Relaxed structures from a DFT study of the gas-phase reaction MoOF4 + SiH3NHSiH3 → Mo(N(SiH3)2)(OH)F4; second reactant: a molecular model of an imide bridge, surface modeled: silicon nitride

They can include metastable forms and fragments. Learned potentials proposed many of the starting structures.

A free molecule (4 F, 7 H, 1 Mo, 1 N, 1 O and 2 Si atoms, singlet), relaxed in ωB97X-D3(BJ):
16
pbc="F F F"
Mo -0.963 0.252 -1.026
F -1.675 1.607 0.012
F -0.341 -1.271 -1.878
F -2.476 -0.704 -0.557
F -1.936 0.728 -2.574
O 0.318 1.351 -1.809
H 0.107 1.755 -2.663
Si -0.206 0.319 2.065
H -1.652 0.149 2.306
H 0.231 1.722 2.241
H 0.569 -0.577 2.958
N 0.173 -0.19 0.408
Si 1.668 -1.112 0.159
H 2.243 -0.764 -1.154
H 2.596 -0.714 1.245
H 1.345 -2.552 0.264
